Relaxed structures from a DFT study of these cases:
- an O vacancy with added H near the interface of amorphous HfO2 on amorphous InGa3Zn2O8
- an O vacancy near the interface of amorphous HfO2 on amorphous InGa3Zn2O8

They can include metastable forms and reference structures, such as a clean host or a free molecule. Learned potentials proposed many of the starting structures, and made any amorphous part.

A periodic cell (Ga30HHf40In10O159Zn20, charge +1), relaxed in r2SCAN:
260
Lattice="11 0 0 0 11 0 0 0 25.96" pbc="T T T"
O 6.279 8.385 -0.001
Ga 0.854 4.838 0.195
O 0.603 1.317 0.366
Ga 1.795 9.342 0.533
O 4.494 5.727 0.729
O 4.248 10.983 0.654
O 0.549 8.012 0.793
O 10.246 5.813 0.95
O 3.434 8.446 0.901
Zn 4.743 1.88 0.982
In 9.708 2.436 1.077
O 7.666 9.961 1.325
Zn 7.253 0.853 1.703
O 1.808 5.495 1.689
O 7.157 5.855 1.689
Zn 7.066 7.958 1.775
In 9.764 9.822 1.804
O 1.015 10.347 1.916
Ga 1.374 1.282 2.113
O 6.19 2.615 2.144
Zn 5.683 4.571 2.062
Ga 4.472 9.756 2.076
O 3.13 2.016 2.17
Ga 0.476 6.764 2.268
O 9.035 7.785 2.292
O 0.565 3.025 2.367
In 3.435 6.763 2.444
O 9.319 0.858 2.452
Ga 8.876 5.587 2.491
O 8.867 3.704 2.555
Zn 2.608 3.828 2.694
O 5.207 8.062 2.841
O 5.728 0.048 2.962
O 1.67 7.841 3.167
O 4.217 4.9 3.375
O 3.313 10.13 3.468
Zn 7.523 2.835 3.623
O 10.553 5.787 3.559
Zn 4 0.978 3.685
Ga 1.465 9.652 3.718
Ga 0.134 4.057 3.868
O 1.149 0.742 4.045
O 10.291 9.637 3.959
O 8.124 6.066 4.223
In 9.053 7.943 4.449
Ga 6.712 10.614 4.426
In 10.06 0.785 4.476
O 1.865 4.261 4.557
Ga 5.415 7.869 4.691
O 7.081 8.857 4.662
O 7.975 0.965 4.876
O 3.445 6.918 4.866
O 10.225 2.941 5.017
O 6.604 3.528 5.136
Ga 3.414 5.071 5.141
O 3.638 1.907 5.267
Ga 7.179 5.202 5.473
O 1.604 9.36 5.599
O 5.856 6.425 5.707
O 5.858 0.168 5.966
In 1.867 1.165 6.022
Zn 4.994 2.894 6.108
Ga 2.738 8.051 6.114
O 4.562 8.683 6.347
O 9.695 7.907 6.421
O 10.772 0.301 6.528
Ga 7.419 1.067 6.696
Zn 10.998 9.293 6.705
Ga 10.444 3.382 6.78
O 4.027 4.517 6.806
Ga 4.732 10.36 7.138
O 7.941 5.214 7.187
O 1.001 2.562 7.348
O 10.543 5.124 7.26
O 3.036 0.01 7.43
Zn 5.641 7.236 7.394
O 6.214 2.227 7.526
O 9.028 2.337 7.529
Ga 9.162 6.586 7.588
O 2.019 7.47 7.703
O 8.294 10.763 7.723
Ga 9.909 0.645 8.17
Zn 0.858 5.952 8.307
O 7.391 7.597 8.286
In 7.511 3.615 8.422
Ga 4.124 4.682 8.716
O 0.39 9.832 8.683
O 5.776 10.334 8.659
Ga 7.46 9.413 8.809
O 4.518 6.679 8.869
Ga 2.192 10.332 8.93
Zn 1.741 2.631 9.043
O 3.744 2.88 9.149
O 10.204 6.936 9.129
Zn 5.43 1.615 9.188
O 5.96 4.639 9.409
Ga 2.85 7.424 9.424
O 2.352 5.466 9.551
O 3.482 9.201 9.611
O 1.988 0.777 10.007
O 9.966 1.109 9.983
O 7.279 2.264 10.05
Ga 10.68 8.694 10.036
O 8.923 9.547 10.05
In 6.318 6.62 10.12
O 6.524 8.754 10.518
O 1.376 7.839 10.596
Ga 4.95 9.913 10.624
O 4.935 0.761 10.786
O 1.167 3.138 10.812
Ga 8.381 1.04 10.956
Zn 0.496 0.467 11.138
Ga 9.705 6.595 11.134
In 3.334 2.015 11.222
O 7.997 5.477 11.21
Ga 1.834 4.863 11.338
Zn 7.171 3.507 11.581
O 3.515 4.056 11.682
O 10.909 5.239 11.668
Ga 8.066 9.016 11.658
O 5.182 6.638 11.861
O 0.113 9.636 11.853
H 7.746 5.764 12.111
In 10.426 3.136 12.216
O 7.729 10.807 12.207
O 8.474 2.24 12.4
O 4.685 9.429 12.371
Ga 1.193 8.072 12.474
Ga 4.696 5.064 12.556
O 2.101 6.292 12.793
O 2.926 0.95 12.948
O 0.066 1.245 12.876
O 6.163 4.067 13.031
O 7.732 7.94 13.089
Zn 5.785 8.051 13.146
O 1.263 3.646 13.482
O 10.695 7.416 13.466
Zn 10.418 10.399 13.483
Zn 3.57 10.215 13.617
O 9.694 4.279 13.856
Hf 0.318 5.511 13.924
O 2.202 8.644 13.993
Hf 7.433 0.835 14.136
Hf 1.67 1.847 14.193
O 4.281 5.281 14.388
Zn 9.022 7.529 14.539
Hf 3.225 6.984 14.722
O 8.94 10.675 14.723
O 5.784 2.032 14.78
O 4.999 7.967 14.921
Hf 5.666 4.019 15.109
O 0.55 10.762 15.052
O 8.543 2.151 15.319
O 6.182 10.62 15.262
O 1.704 5.738 15.396
O 3.144 2.509 15.521
O 3.305 10.631 15.499
O 7.272 5.071 15.619
O 10.085 5.987 15.651
Hf 9.101 4.145 15.828
O 0.538 2.084 15.872
Hf 9.977 0.846 16.125
O 8 7.999 16.073
Hf 4.626 0.99 16.159
Hf 1.604 9.476 16.18
Hf 6.18 8.869 16.445
O 2.791 7.748 16.593
O 0.036 8.132 16.715
O 10.961 4.111 17.026
O 5.382 3.954 17.093
Hf 0.68 6.213 17.106
Hf 1.871 3.006 17.196
O 10.099 10.39 17.515
O 5.978 1.207 17.639
O 5.505 7.189 17.55
O 8.428 4.261 17.736
Hf 9.147 8.498 17.742
O 9.544 1.833 17.89
O 3.511 1.856 17.905
Hf 6.832 5.601 17.852
O 4.929 9.733 17.9
O 7.483 9.667 17.941
O 2.123 10.172 17.893
O 2.183 4.852 18.026
Hf 3.709 8.078 18.462
O 1.066 1.857 18.642
O 8.243 6.847 18.648
Hf 5.282 2.827 18.851
Hf 10.076 3.646 18.903
O 10.749 5.764 18.902
O 1.672 7.522 18.972
Hf 6.414 10.937 19.248
Hf 10.063 0.422 19.28
Hf 2.67 0.522 19.356
O 6.087 4.749 19.475
O 10.142 8.438 19.541
O 3.855 6.455 19.689
O 6.928 2.083 19.82
Hf 1.788 5.635 19.941
O 4.633 0.937 20.01
O 3.255 9.425 20.088
O 8.359 10.806 20.135
O 0.772 10.791 20.185
O 0.719 3.934 20.349
O 8.856 4.527 20.256
O 4.164 3.443 20.446
Hf 9.464 6.499 20.448
O 9.849 2.094 20.472
Hf 0.968 8.777 20.518
O 6.134 9.741 20.945
O 2.357 1.61 21.163
Hf 4.741 5.316 21.215
Hf 7.627 3.259 21.295
O 0.412 6.797 21.26
O 8.049 7.682 21.305
Hf 0.551 2.311 21.541
O 2.66 5.599 21.761
Hf 8.105 9.622 21.822
Hf 4.362 9.041 21.876
O 10.264 9.478 21.929
Hf 4.204 2.012 22.026
O 6.642 4.893 22.009
O 5.295 7.179 22.025
O 2.275 8.44 22.152
O 6.222 2.139 22.505
O 9.149 5.717 22.457
O 4.213 10.959 22.522
O 4.237 3.973 22.914
Hf 7.243 6.672 22.945
O 8.697 2.818 22.952
O 0.467 3.488 23.137
Hf 1.618 6.762 23.09
O 0.416 0.939 23.226
O 7.212 8.696 23.499
O 8.665 10.76 23.497
Hf 10.659 10.154 23.746
Hf 9.639 4.393 23.889
O 3.159 1.714 24.026
O 0.293 8.193 23.954
O 4.269 8.917 24.014
Hf 7.091 2.193 24.405
O 3.09 6.357 24.41
O 0.306 5.788 24.525
O 5.785 5.956 24.464
Hf 3.902 10.855 24.555
O 6.049 0.303 24.684
Hf 1.252 2.179 24.665
O 8.478 6.526 24.721
Hf 4.126 4.475 24.804
O 1.895 10.277 24.931
O 8.027 3.903 25.088
Hf 7.482 9.963 25.155
O 5.411 2.997 25.407
Hf 4.63 7.449 25.351
Hf 10.173 7.353 25.4
O 10.663 3.489 25.525
O 2.318 3.813 25.487
O 9.594 9.41 25.518
Zn 7.18 5.463 25.798
O 8.188 1.254 25.879

A periodic cell (Ga30HHf40In10O159Zn20, charge +2, net moment 1 μB), relaxed in r2SCAN:
260
Lattice="11 0 0 0 11 0 0 0 25.96" pbc="T T T"
O 6.317 8.43 0.001
Ga 0.873 4.901 0.204
O 0.622 1.375 0.391
Ga 1.817 9.388 0.55
O 4.285 0.022 0.66
O 4.517 5.783 0.717
O 0.609 8.025 0.786
O 3.464 8.496 0.91
Zn 4.753 1.924 0.988
O 10.263 5.871 0.97
In 9.721 2.488 1.108
O 7.701 9.996 1.343
Zn 7.284 0.895 1.737
O 1.82 5.54 1.712
O 7.193 5.913 1.694
Zn 7.103 8.01 1.794
In 9.777 9.862 1.87
O 1.001 10.376 1.938
Zn 5.728 4.606 2.02
Ga 1.387 1.321 2.132
Ga 4.511 9.795 2.087
O 3.14 2.051 2.175
O 6.207 2.647 2.163
Ga 0.481 6.816 2.292
O 0.586 3.071 2.425
In 3.459 6.808 2.425
O 9.082 7.838 2.358
O 9.343 0.904 2.49
Ga 8.892 5.631 2.525
O 8.872 3.746 2.597
Zn 2.597 3.866 2.684
O 5.262 8.101 2.839
O 5.773 0.072 2.977
O 1.678 7.893 3.188
O 4.254 4.872 3.313
O 3.338 10.202 3.461
O 10.56 5.834 3.596
Zn 4.07 1.041 3.68
Zn 7.486 2.931 3.662
Ga 1.505 9.709 3.73
Ga 0.163 4.115 3.922
O 1.162 0.782 4.061
O 10.279 9.684 4.081
O 8.109 6.111 4.258
Ga 6.737 10.609 4.446
In 10.068 0.852 4.52
In 9.082 7.948 4.536
O 1.889 4.38 4.62
O 3.546 6.927 4.737
Ga 5.475 7.821 4.691
O 7.103 8.854 4.73
O 7.993 0.957 4.945
O 10.261 3 5.086
Ga 3.561 5.072 5.062
O 3.69 2.051 5.219
O 6.636 3.594 5.227
Ga 7.282 5.251 5.6
O 1.631 9.358 5.596
O 5.826 6.35 5.761
O 5.822 0.198 5.947
In 1.919 1.307 5.982
Ga 2.741 8.002 5.991
Zn 5.037 2.916 6.188
O 4.539 8.675 6.301
O 9.76 7.867 6.538
O 10.846 0.404 6.588
Zn 10.972 9.364 6.587
Ga 7.38 1.019 6.735
Ga 10.458 3.39 6.864
O 3.771 4.554 6.876
Ga 4.688 10.35 7.089
O 8.186 5.207 7.245
O 1.201 2.812 7.304
O 3.006 0.056 7.358
Zn 1.76 5.117 7.412
O 10.829 5.111 7.384
Zn 5.509 7.261 7.409
O 2.072 7.146 7.465
O 6.279 2.25 7.575
O 9.139 2.341 7.665
Ga 9.544 6.45 7.687
O 8.284 10.753 7.798
Ga 9.911 0.612 8.224
O 7.201 7.641 8.311
In 7.605 3.613 8.506
O 0.316 9.765 8.62
O 5.716 10.376 8.615
Ga 4.213 4.602 8.847
Ga 7.37 9.406 8.834
Ga 2.139 10.25 8.78
O 4.476 6.607 8.912
Zn 1.843 2.424 9.02
O 3.848 2.765 9.142
Zn 5.495 1.498 9.236
Ga 2.695 7.247 9.25
O 6.038 4.64 9.444
O 2.404 5.277 9.449
O 3.387 9.055 9.405
O 9.845 6.98 9.521
O 2.007 0.606 9.963
Ga 10.626 8.702 9.999
O 9.959 0.978 10.071
O 7.248 2.27 10.14
In 6.331 6.649 10.054
O 8.826 9.412 10.178
O 1.276 7.711 10.476
O 6.37 8.802 10.556
Ga 4.727 9.797 10.583
O 4.902 0.611 10.82
O 1.355 2.888 10.845
Ga 8.342 1.043 10.989
Zn 0.559 0.317 11.141
In 3.366 1.934 11.238
Ga 1.907 4.692 11.184
Ga 9.842 6.202 11.204
O 8.05 5.595 11.375
O 0.02 4.87 11.535
O 3.593 4.004 11.634
Zn 7.316 3.58 11.681
Ga 7.808 9.154 11.723
O 0.029 9.477 11.832
O 5.365 6.496 11.88
H 7.717 6.036 12.188
O 7.534 10.89 12.242
In 10.536 2.899 12.262
O 4.322 9.132 12.267
Ga 1.158 7.92 12.354
O 8.525 2.188 12.456
Ga 4.763 4.964 12.561
O 2.064 6.189 12.724
O 10.428 7.041 12.82
O 2.968 0.881 12.938
O 0.151 1.038 12.893
O 7.686 7.915 13.036
O 6.147 3.881 13.105
Zn 5.666 7.975 13.101
Zn 10.317 10.322 13.473
O 1.247 3.432 13.606
Zn 3.478 10.104 13.586
O 9.696 4.192 13.79
Hf 0.396 5.292 13.839
O 1.954 8.51 13.983
Hf 7.347 0.918 14.145
Hf 1.732 1.546 14.338
O 4.251 5.272 14.354
Zn 8.873 7.342 14.503
Hf 3.146 6.96 14.687
O 8.839 10.733 14.701
O 5.717 1.992 14.941
O 4.902 7.985 14.879
O 0.397 10.696 15.073
Hf 5.565 3.978 15.165
O 6.08 10.591 15.174
O 8.482 2.21 15.341
O 1.678 5.685 15.353
O 10.083 6.034 15.439
O 3.017 10.757 15.364
O 3.132 2.474 15.587
O 7.194 5.095 15.562
Hf 9.027 4.192 15.753
O 0.537 1.982 15.965
Hf 9.888 0.87 16.136
O 7.982 8.022 16.066
Hf 1.475 9.458 16.231
Hf 4.58 0.831 16.261
Hf 6.126 8.884 16.383
O 2.674 7.735 16.559
O 10.927 8.122 16.738
O 10.902 4.15 16.928
Hf 0.628 6.211 17.046
O 5.345 4.038 17.145
Hf 1.845 3 17.206
O 4.69 9.854 17.497
O 10.013 10.429 17.542
O 5.458 7.271 17.555
O 5.969 1.23 17.683
O 8.405 4.348 17.681
Hf 9.052 8.55 17.779
O 9.502 1.889 17.896
Hf 6.787 5.651 17.854
O 2.037 10.206 17.905
O 3.48 1.868 17.965
O 2.123 4.882 17.992
O 7.339 9.687 17.971
Hf 3.653 8.141 18.419
O 1.011 1.88 18.684
O 8.19 6.895 18.667
Hf 5.272 2.874 18.87
Hf 10.045 3.704 18.87
O 10.721 5.811 18.852
O 1.657 7.593 18.981
Hf 6.516 0.081 19.341
Hf 10.138 0.519 19.277
Hf 2.69 0.54 19.403
O 6.074 4.811 19.483
O 3.83 6.494 19.648
O 10.105 8.463 19.551
O 6.958 2.157 19.835
Hf 1.782 5.697 19.915
O 4.674 0.988 20.039
O 3.392 9.495 20.019
O 8.825 4.57 20.206
O 0.802 10.817 20.22
O 8.431 10.871 20.151
O 0.698 4.004 20.326
Hf 9.45 6.524 20.44
O 9.85 2.165 20.49
O 4.169 3.489 20.457
Hf 0.901 8.804 20.535
O 6.192 9.826 20.973
O 2.37 1.67 21.161
Hf 4.737 5.377 21.2
Hf 7.656 3.32 21.338
O 0.397 6.823 21.258
O 8.071 7.724 21.32
Hf 0.565 2.399 21.545
O 2.658 5.639 21.737
Hf 8.15 9.664 21.848
Hf 4.395 9.097 21.864
Hf 4.217 2.071 22.049
O 6.637 4.942 22.007
O 5.313 7.236 22.005
O 10.296 9.505 21.952
O 2.306 8.474 22.088
O 9.138 5.707 22.426
O 4.216 0.011 22.523
O 6.238 2.194 22.518
O 4.245 4.035 22.918
Hf 7.261 6.708 22.944
O 8.708 2.868 22.994
Hf 1.65 6.808 23.082
O 0.439 0.998 23.233
O 0.479 3.549 23.152
O 7.26 8.734 23.515
O 8.707 10.804 23.514
Hf 10.701 10.209 23.77
Hf 9.646 4.459 23.927
O 3.178 1.767 24.04
O 0.346 8.247 23.959
O 4.287 8.967 24.006
Hf 7.109 2.239 24.432
O 3.122 6.411 24.395
O 0.333 5.839 24.525
O 5.818 6.014 24.464
Hf 3.926 10.904 24.563
O 6.076 0.344 24.683
Hf 1.267 2.233 24.68
O 8.541 6.529 24.696
Hf 4.142 4.529 24.81
O 1.913 10.335 24.952
O 8.044 3.941 25.133
Hf 7.518 10.014 25.173
Hf 4.663 7.508 25.348
O 5.425 3.047 25.423
Hf 10.214 7.411 25.404
O 2.336 3.873 25.496
O 9.633 9.449 25.533
O 10.682 3.543 25.552
Zn 7.215 5.531 25.801
O 8.204 1.291 25.903

A periodic cell (Ga30HHf40In10O159Zn20, charge +3), relaxed in r2SCAN:
260
Lattice="11 0 0 0 11 0 0 0 25.96" pbc="T T T"
O 6.305 8.444 0.012
Ga 0.873 4.912 0.204
O 0.612 1.383 0.405
Ga 1.809 9.402 0.552
O 4.266 0.03 0.664
O 4.513 5.793 0.729
O 0.59 8.052 0.808
O 3.452 8.501 0.916
Zn 4.744 1.929 0.985
O 10.264 5.884 0.977
In 9.723 2.492 1.113
O 7.708 9.999 1.354
Zn 7.283 0.904 1.732
O 1.816 5.548 1.72
O 7.193 5.917 1.703
Zn 7.099 8.015 1.794
In 9.779 9.867 1.873
Zn 5.71 4.616 1.995
O 1 10.387 1.954
Ga 1.385 1.325 2.139
Ga 4.496 9.797 2.082
O 3.136 2.052 2.183
O 6.199 2.659 2.169
Ga 0.483 6.827 2.299
O 0.592 3.076 2.446
In 3.457 6.81 2.424
O 9.076 7.841 2.373
O 9.337 0.912 2.507
Ga 8.898 5.648 2.521
O 8.889 3.761 2.608
Zn 2.582 3.868 2.679
O 5.255 8.103 2.846
O 5.77 0.076 2.952
O 1.68 7.898 3.207
O 4.243 4.851 3.314
O 3.34 10.208 3.474
Zn 7.465 2.992 3.643
O 10.565 5.846 3.606
Zn 4.076 1.046 3.677
Ga 1.507 9.716 3.738
Ga 0.151 4.122 3.93
O 1.153 0.785 4.082
O 10.275 9.69 4.101
O 8.124 6.107 4.273
Ga 6.734 10.579 4.401
In 10.057 0.859 4.53
In 9.086 7.949 4.54
O 1.868 4.38 4.665
O 3.552 6.907 4.732
Ga 5.471 7.804 4.693
O 7.099 8.836 4.737
O 7.988 0.889 4.982
O 10.256 3.003 5.104
Ga 3.556 5.053 5.056
O 3.695 2.068 5.211
O 6.673 3.592 5.26
Ga 7.3 5.262 5.617
O 1.625 9.356 5.605
O 5.835 6.341 5.768
O 5.759 0.15 5.887
In 1.926 1.327 5.976
Ga 2.721 7.981 5.968
Zn 5.047 2.925 6.173
O 4.519 8.644 6.305
O 10.839 0.426 6.612
O 9.749 7.88 6.551
Zn 10.963 9.381 6.588
Ga 7.287 0.893 6.723
Ga 10.493 3.409 6.87
O 3.802 4.547 6.873
Ga 4.653 10.319 7.071
O 1.234 2.828 7.309
O 8.206 5.207 7.268
O 2.992 0.058 7.352
Zn 1.788 5.1 7.387
O 10.855 5.131 7.37
Zn 5.482 7.24 7.412
O 6.278 2.194 7.55
O 2.082 7.125 7.452
Ga 9.572 6.451 7.683
O 9.221 2.417 7.769
O 8.285 10.761 7.821
Ga 9.897 0.654 8.225
O 7.181 7.634 8.308
In 7.581 3.578 8.442
O 0.325 9.739 8.614
O 5.733 10.39 8.559
Ga 7.36 9.394 8.836
Ga 2.135 10.238 8.774
Ga 4.215 4.59 8.855
O 4.471 6.591 8.932
Zn 1.863 2.416 9.025
O 3.87 2.751 9.134
Zn 5.491 1.472 9.224
Ga 2.688 7.232 9.237
O 6.064 4.64 9.388
O 2.4 5.257 9.434
O 3.397 9.048 9.386
O 9.845 6.97 9.518
O 2.013 0.595 9.954
In 6.335 6.644 10.044
Ga 10.623 8.698 9.995
O 9.967 0.941 10.076
O 7.265 2.282 10.118
O 8.82 9.385 10.17
O 1.279 7.705 10.457
O 6.36 8.814 10.542
Ga 4.706 9.78 10.601
O 4.903 0.592 10.808
O 1.385 2.873 10.851
Ga 8.356 1.055 10.982
Zn 0.581 0.3 11.145
In 3.379 1.932 11.247
Ga 1.913 4.687 11.182
Ga 9.849 6.181 11.194
O 8.056 5.567 11.331
O 0.004 4.83 11.492
O 3.627 4.013 11.584
Zn 7.302 3.558 11.681
Ga 7.799 9.162 11.716
O 0.027 9.46 11.82
O 5.415 6.479 11.882
H 7.707 5.99 12.145
O 7.539 10.903 12.222
In 10.559 2.885 12.282
Ga 1.163 7.897 12.335
O 4.323 9.107 12.275
O 8.544 2.202 12.434
Ga 4.762 4.964 12.563
O 2.057 6.151 12.68
O 10.436 7.019 12.79
O 2.976 0.864 12.93
O 0.161 1.018 12.886
O 7.701 7.919 13.022
O 6.139 3.866 13.096
Zn 5.681 7.958 13.112
Zn 10.326 10.307 13.473
O 1.261 3.422 13.601
Zn 3.481 10.085 13.597
O 9.705 4.183 13.787
Hf 0.404 5.28 13.833
O 1.959 8.484 13.953
Hf 7.34 0.91 14.149
O 4.253 5.277 14.347
Hf 1.743 1.516 14.35
Zn 8.854 7.325 14.512
Hf 3.152 6.969 14.701
O 8.844 10.73 14.688
O 5.716 1.992 14.946
O 4.909 7.988 14.879
O 0.405 10.692 15.068
Hf 5.565 3.977 15.169
O 6.085 10.589 15.167
O 8.477 2.203 15.333
O 1.678 5.691 15.344
O 10.08 6.032 15.423
O 3.008 10.754 15.363
O 7.197 5.092 15.544
O 3.13 2.463 15.587
Hf 9.025 4.186 15.751
O 0.532 1.986 15.955
Hf 9.888 0.869 16.134
O 7.98 8.021 16.07
Hf 4.578 0.829 16.273
Hf 1.459 9.46 16.26
Hf 6.128 8.89 16.393
O 2.677 7.751 16.556
O 10.922 8.113 16.74
O 10.897 4.151 16.924
Hf 0.618 6.2 17.044
O 5.344 4.047 17.144
Hf 1.841 3.001 17.206
O 4.688 9.867 17.491
O 10.036 10.427 17.536
O 5.457 7.281 17.558
O 5.969 1.238 17.685
O 8.402 4.355 17.675
Hf 9.053 8.554 17.785
O 9.5 1.89 17.89
Hf 6.787 5.659 17.859
O 2.038 10.214 17.917
O 3.48 1.874 17.968
O 2.116 4.886 17.986
O 7.344 9.7 17.968
Hf 3.651 8.149 18.429
O 1.009 1.884 18.679
O 8.187 6.902 18.672
Hf 5.272 2.882 18.874
Hf 10.041 3.708 18.872
O 10.717 5.815 18.852
O 1.658 7.603 18.986
Hf 6.521 0.093 19.346
Hf 10.141 0.525 19.276
Hf 2.693 0.549 19.413
O 6.073 4.82 19.483
O 3.829 6.499 19.646
O 10.102 8.469 19.555
O 6.959 2.166 19.839
Hf 1.779 5.704 19.916
O 4.676 1 20.044
O 3.404 9.506 20.02
O 8.822 4.575 20.206
O 0.802 10.824 20.224
O 8.435 10.877 20.151
O 0.697 4.01 20.326
Hf 9.447 6.529 20.446
O 9.852 2.171 20.487
O 4.168 3.498 20.459
Hf 0.894 8.811 20.542
O 6.195 9.837 20.975
O 2.367 1.68 21.164
Hf 4.734 5.386 21.201
Hf 7.653 3.329 21.345
O 0.394 6.828 21.261
O 8.072 7.731 21.327
Hf 0.563 2.408 21.55
O 2.657 5.648 21.737
Hf 4.397 9.107 21.867
Hf 8.148 9.672 21.852
O 6.633 4.951 22.011
O 5.31 7.244 22.01
O 10.294 9.51 21.958
Hf 4.217 2.081 22.052
O 2.307 8.482 22.087
O 9.133 5.71 22.432
O 4.218 0.022 22.527
O 6.236 2.204 22.527
O 4.242 4.043 22.92
Hf 7.256 6.717 22.947
O 8.71 2.872 22.997
Hf 1.649 6.817 23.083
O 0.435 1.008 23.239
O 0.481 3.557 23.16
O 7.248 8.745 23.519
O 8.702 10.812 23.52
Hf 10.698 10.218 23.774
Hf 9.647 4.463 23.928
O 3.176 1.779 24.045
O 0.353 8.259 23.968
O 4.278 8.976 24.011
Hf 7.108 2.248 24.438
O 3.118 6.415 24.402
O 0.332 5.849 24.53
O 5.813 6.023 24.473
Hf 3.922 10.915 24.564
O 6.074 0.355 24.7
Hf 1.264 2.238 24.687
O 8.538 6.55 24.702
Hf 4.138 4.535 24.809
O 1.905 10.353 24.958
O 8.042 3.953 25.134
Hf 7.516 10.018 25.175
Hf 4.657 7.517 25.347
O 5.423 3.059 25.435
Hf 10.215 7.42 25.405
O 2.335 3.877 25.508
O 9.629 9.459 25.537
O 10.681 3.553 25.561
Zn 7.218 5.544 25.804
O 8.205 1.306 25.916
